Relaxed crystal structures

HfSnSi4O12 (C2/c), relaxed in r2SCAN:
{"group": "C2/c", "cell": {"a": 12.051, "b": 8.572, "c": 10.097, "beta": 117.83}, "sites": [["Hf", "4e", 0, 0.9564, 0.25], ["Sn", "4c", 0.25, 0.25, 0], ["Si", "8f", 0.9912, 0.2699, 0.0268], ["Si", "8f", 0.1939, 0.5151, 0.1988], ["O", "8f", 0.3043, 0.419, 0.1773], ["O", "8f", 0.2412, 0.5798, 0.3634], ["O", "8f", 0.0561, 0.2369, 0.9165], ["O", "8f", 0.9795, 0.1104, 0.1003], ["O", "8f", 0.0813, 0.3901, 0.1555], ["O", "8f", 0.1453, 0.6538, 0.0745]]}
